Relaxed surfaces of ThPt (Cmcm)

Miller indices refer to the conventional cell with roughly a = 3.9 Å, b = 11.1 Å, c = 4.5 Å. A slab's termination, or an adsorbate's site, needn't be the most stable one. Unless it was free, the lattice is the bulk crystal's, which may come from another functional.

A (010) slab (4 Pt and 4 Th atoms), relaxed in RPBE:
8
Lattice="3.9616 0 0 0 4.5015 0 0 0 24.39" pbc="T T F"
Th 0 1.125 7.86
Pt 1.981 3.376 8.349
Pt 1.981 1.125 10.422
Th 0 3.376 10.902
Th 1.981 1.125 13.488
Pt 0 3.376 13.968
Pt 0 1.125 16.041
Th 1.981 3.376 16.53

A (010) slab with C added as an adsorbate (1 C, 8 Pt and 8 Th atoms), relaxed in RPBE with the first 8 atoms held:
17
Lattice="3.9616 4.5015 0 -3.9616 4.5015 0 0 0 24.39" pbc="T T F"
Th 0 1.125 6.61
Th 0 5.627 6.61
Pt -1.981 3.376 7.099
Pt 1.981 3.376 7.099
Pt -1.981 5.627 9.172
Pt 1.981 5.627 9.172
Th 0 3.376 9.652
Th 0 7.878 9.652
Th -1.994 5.667 12.304
Th 1.994 5.667 12.304
Pt 0 3.418 12.612
Pt 0 7.923 12.68
Pt 0 5.447 14.616
Pt 0 1.284 14.701
Th -2.089 3.519 15.496
Th 2.089 3.519 15.496
C 0 6.852 16.116

A (010) slab with C added as an adsorbate (1 C, 8 Pt and 8 Th atoms), relaxed in RPBE with the first 8 atoms held:
17
Lattice="3.9616 4.5015 0 -3.9616 4.5015 0 0 0 24.39" pbc="T T F"
Th 0 1.125 6.61
Th 0 5.627 6.61
Pt -1.981 3.376 7.099
Pt 1.981 3.376 7.099
Pt -1.981 5.627 9.172
Pt 1.981 5.627 9.172
Th 0 3.376 9.652
Th 0 7.878 9.652
Th -1.981 5.63 12.293
Th 1.981 5.622 12.375
Pt -0.004 3.376 12.698
Pt 0.004 7.878 12.698
Pt 0.274 1.126 14.778
Pt -0.274 5.628 14.778
C 1.981 5.623 14.825
Th -1.981 3.356 15.478
Th 1.981 3.395 15.49
